Relaxed surfaces of SiY8Te7Br2 (P-1)

Miller indices refer to the conventional cell with roughly a = 7.5 Å, b = 7.5 Å, c = 11.4 Å, alpha = 109.1°, beta = 102.6°, gamma = 99.6°. A slab's termination, or an adsorbate's site, needn't be the most stable one. Unless it was free, the lattice is the bulk crystal's, which may come from another functional.

A (010) slab with H added as an adsorbate (4 Br, 1 H, 2 Si, 14 Te and 16 Y atoms), relaxed in RPBE with the first 25 atoms held:
37
Lattice="7.5338 0 0 -2.4741 11.1513 0 0 0 27.668" pbc="T T F"
Te 2.683 2.004 6.173
Br 5.334 7.892 6.404
Y -1.069 10.552 6.859
Te 6.34 3.92 7.586
Te 1.515 9.341 7.592
Y 5.069 1.091 8.018
Y -0.014 6.696 8.049
Y 1.325 2.594 8.848
Te 2.593 5.571 8.971
Si 0.003 0.04 9.14
Y 3.983 8.54 9.217
Y 5.035 4.466 10.301
Y -0.077 10.104 10.371
Te 3.708 1.756 10.685
Te -1.168 7.198 10.726
Y 6.406 0.48 11.692
Br -0.174 3.362 11.845
Te 2.499 8.871 11.882
Br 4.023 5.057 13.323
Te -1.123 10.699 13.286
Y 4.978 7.939 13.476
Te 5.018 1.221 14.442
Te 0.142 6.662 14.483
Y 1.453 9.466 14.797
Y 6.348 3.953 14.867
Si 3.824 8.386 15.965
Y 5.002 11.037 15.968
Te 1.264 2.83 16.164
Y 2.502 5.783 16.286
Y 3.865 1.719 17.121
Y -1.369 7.4 17.389
Te 5.026 4.481 17.569
Te 0.043 10.18 17.598
Y 2.837 8.836 18.48
Br 6.128 0.539 18.674
Te 1.177 6.374 18.94
H 4.807 8.108 18.955

A (010) slab with H added as an adsorbate (4 Br, 1 H, 2 Si, 14 Te and 16 Y atoms), relaxed in RPBE with the first 25 atoms held:
37
Lattice="7.5338 0 0 -2.4741 11.1513 0 0 0 27.668" pbc="T T F"
Te 2.683 2.004 6.173
Br 5.334 7.892 6.404
Y -1.069 10.552 6.859
Te 6.34 3.92 7.586
Te 1.515 9.341 7.592
Y 5.069 1.091 8.018
Y -0.014 6.696 8.049
Y 1.325 2.594 8.848
Te 2.593 5.571 8.971
Si 0.003 0.04 9.14
Y 3.983 8.54 9.217
Y 5.035 4.466 10.301
Y -0.077 10.104 10.371
Te 3.708 1.756 10.685
Te -1.168 7.198 10.726
Y 6.406 0.48 11.692
Br -0.174 3.362 11.845
Te 2.499 8.871 11.882
Br 4.023 5.057 13.323
Te -1.123 10.699 13.286
Y 4.978 7.939 13.476
Te 5.018 1.221 14.442
Te 0.142 6.662 14.483
Y 1.453 9.466 14.797
Y 6.348 3.953 14.867
Y 4.901 11.102 15.931
Si 3.835 8.401 16.062
Te 1.332 2.859 16.245
Y 2.516 5.833 16.421
Y -1.219 7.345 17.168
H 5.789 0.19 17.41
Y 4.073 1.622 17.357
Te -0.158 10.216 17.453
Te 5.087 4.521 17.6
Y 2.516 9.36 18.408
Te 1.241 6.655 19.018
Br 4.688 0.59 20.049

A (010) slab (4 Br, 2 Si, 14 Te and 16 Y atoms), relaxed in RPBE with the first 25 atoms held:
36
Lattice="7.5338 0 0 -2.4741 11.1513 0 0 0 27.668" pbc="T T F"
Te 2.683 2.004 6.173
Br 5.334 7.892 6.404
Y -1.069 10.552 6.859
Te 6.34 3.92 7.586
Te 1.515 9.341 7.592
Y 5.069 1.091 8.018
Y -0.014 6.696 8.049
Y 1.325 2.594 8.848
Te 2.593 5.571 8.971
Si 0.003 0.04 9.14
Y 3.983 8.54 9.217
Y 5.035 4.466 10.301
Y -0.077 10.104 10.371
Te 3.708 1.756 10.685
Te -1.168 7.198 10.726
Y 6.406 0.48 11.692
Br -0.174 3.362 11.845
Te 2.499 8.871 11.882
Br 4.023 5.057 13.323
Te -1.123 10.699 13.286
Y 4.978 7.939 13.476
Te 5.018 1.221 14.442
Te 0.142 6.662 14.483
Y 1.453 9.466 14.797
Y 6.348 3.953 14.867
Si 3.848 8.377 16.028
Y 4.924 11.031 15.954
Te 1.257 2.848 16.19
Y 2.526 5.826 16.322
Y 3.859 1.724 17.12
Y -1.216 7.327 17.151
Te 5.045 4.498 17.584
Te -0.142 10.227 17.576
Y 2.442 9.02 18.309
Br 6.041 0.535 18.765
Te 1.168 6.416 18.996

A (-121) slab with H added as an adsorbate (6 Br, 1 H, 3 Si, 21 Te and 24 Y atoms), relaxed in RPBE with the first 35 atoms held:
55
Lattice="12.2455 0 0 -3.2373 15.3717 0 0 0 21.9122" pbc="T T F"
Te 6.119 0.016 6.09
Te 9.086 3.143 6.146
Te -0.06 6.199 6.396
Te -0.223 12.371 6.446
Te 12.141 0.052 6.519
Te 6.052 6.11 6.482
Te 2.967 9.24 6.473
Br 9.21 9.032 6.604
Y 2.983 0.277 6.746
Si 2.993 3.113 6.698
Br 5.749 12.67 6.725
Y 9.149 0.257 6.835
Y 0.153 3.113 6.82
Y 5.775 3.051 6.808
Y 9.12 6.128 6.799
Y 2.749 12.259 6.797
Y 2.992 5.98 6.997
Y -0.076 9.29 6.972
Te 8.978 12.297 9.357
Y 2.877 3.066 9.631
Y 6.026 6.291 9.591
Y 2.738 9.276 9.64
Te -0.267 3.144 9.743
Br 6.071 3.106 9.723
Te 9.083 5.999 9.708
Y -0.063 6.383 9.694
Si -0.124 9.236 9.706
Te 5.998 9.236 9.706
Y -0.186 12.088 9.718
Te 2.914 12.472 9.705
Te 0.018 15.327 9.669
Br 5.926 15.365 9.689
Y 9.259 9.195 9.772
Y 5.971 12.18 9.821
Te 3.018 6.175 10.055
Y 0.102 0.02 9.771
Y -0.157 9.176 12.439
Y 9.013 12.479 12.412
Y 9.438 0.057 12.623
Y 9.256 6.207 12.629
Y 2.887 12.363 12.621
Y -0.401 15.35 12.602
Y 0.011 2.828 12.677
Br 6.281 5.857 12.658
Si 8.998 15.354 12.698
Br 2.8 9.448 12.798
Te 3.064 3.028 12.858
Te 9.046 9.233 12.932
Te 5.955 12.364 12.921
Te -0.011 6.107 12.951
Te -0.18 12.27 13.011
Te 2.921 15.305 13.304
Y 6.11 2.964 13.391
Te 9.23 3.089 13.373
H 5.971 3.323 15.305

A (-121) slab with H added as an adsorbate (6 Br, 1 H, 3 Si, 21 Te and 24 Y atoms), relaxed in RPBE with the first 35 atoms held:
55
Lattice="12.2455 0 0 -3.2373 15.3717 0 0 0 21.9122" pbc="T T F"
Te 6.119 0.016 6.09
Te 9.086 3.143 6.146
Te -0.06 6.199 6.396
Te -0.223 12.371 6.446
Te 12.141 0.052 6.519
Te 6.052 6.11 6.482
Te 2.967 9.24 6.473
Br 9.21 9.032 6.604
Y 2.983 0.277 6.746
Si 2.993 3.113 6.698
Br 5.749 12.67 6.725
Y 9.149 0.257 6.835
Y 0.153 3.113 6.82
Y 5.775 3.051 6.808
Y 9.12 6.128 6.799
Y 2.749 12.259 6.797
Y 2.992 5.98 6.997
Y -0.076 9.29 6.972
Te 8.978 12.297 9.357
Y 2.877 3.066 9.631
Y 6.026 6.291 9.591
Y 2.738 9.276 9.64
Te -0.267 3.144 9.743
Br 6.071 3.106 9.723
Te 9.083 5.999 9.708
Y -0.063 6.383 9.694
Si -0.124 9.236 9.706
Te 5.998 9.236 9.706
Y -0.186 12.088 9.718
Te 2.914 12.472 9.705
Te 0.018 15.327 9.669
Br 5.926 15.365 9.689
Y 9.259 9.195 9.772
Y 5.971 12.18 9.821
Te 3.018 6.175 10.055
Y 0.114 0.036 9.773
H 6.651 5.368 11.621
Y -0.213 9.195 12.447
Y 8.987 12.519 12.415
Y 2.842 0.055 12.596
Y 9.419 0.061 12.589
Y 2.863 12.571 12.625
Si 12.231 0.018 12.706
Y 0.005 2.867 12.656
Y 6.132 3.423 12.681
Y 8.795 6.179 12.69
Br 2.735 9.576 12.794
Te 3.078 3.138 12.877
Te -0.351 6.125 12.926
Te 8.979 9.266 12.906
Te 5.914 12.384 12.931
Te -0.199 12.33 13.006
Te 6.133 0.217 13.146
Te 9.177 3.062 13.079
Br 6.65 5.503 14.591

A (-121) slab (6 Br, 3 Si, 21 Te and 24 Y atoms), relaxed in RPBE with the first 35 atoms held:
54
Lattice="12.2455 0 0 -3.2373 15.3717 0 0 0 21.9122" pbc="T T F"
Te 6.119 0.016 6.09
Te 9.086 3.143 6.146
Te -0.06 6.199 6.396
Te -0.223 12.371 6.446
Te 12.141 0.052 6.519
Te 6.052 6.11 6.482
Te 2.967 9.24 6.473
Br 9.21 9.032 6.604
Y 2.983 0.277 6.746
Si 2.993 3.113 6.698
Br 5.749 12.67 6.725
Y 9.149 0.257 6.835
Y 0.153 3.113 6.82
Y 5.775 3.051 6.808
Y 9.12 6.128 6.799
Y 2.749 12.259 6.797
Y 2.992 5.98 6.997
Y -0.076 9.29 6.972
Te 8.978 12.297 9.357
Y 2.877 3.066 9.631
Y 6.026 6.291 9.591
Y 2.738 9.276 9.64
Te -0.267 3.144 9.743
Br 6.071 3.106 9.723
Te 9.083 5.999 9.708
Y -0.063 6.383 9.694
Si -0.124 9.236 9.706
Te 5.998 9.236 9.706
Y -0.186 12.088 9.718
Te 2.914 12.472 9.705
Te 0.018 15.327 9.669
Br 5.926 15.365 9.689
Y 9.259 9.195 9.772
Y 5.971 12.18 9.821
Te 3.018 6.175 10.055
Y 0.114 0.036 9.782
Y -0.169 9.182 12.439
Y 9.007 12.492 12.415
Y 9.462 0.051 12.606
Y 6.084 2.841 12.579
Y 9.249 6.216 12.617
Y 2.874 12.345 12.613
Y -0.4 15.359 12.593
Y 0.009 2.824 12.664
Br 6.248 5.799 12.685
Si 9.005 15.359 12.717
Br 2.791 9.441 12.804
Te 3.094 3.05 12.894
Te 9.032 9.234 12.939
Te 5.944 12.365 12.93
Te -0.026 6.1 12.967
Te -0.187 12.273 13.017
Te 9.113 3.085 13.323
Te 2.911 15.328 13.289
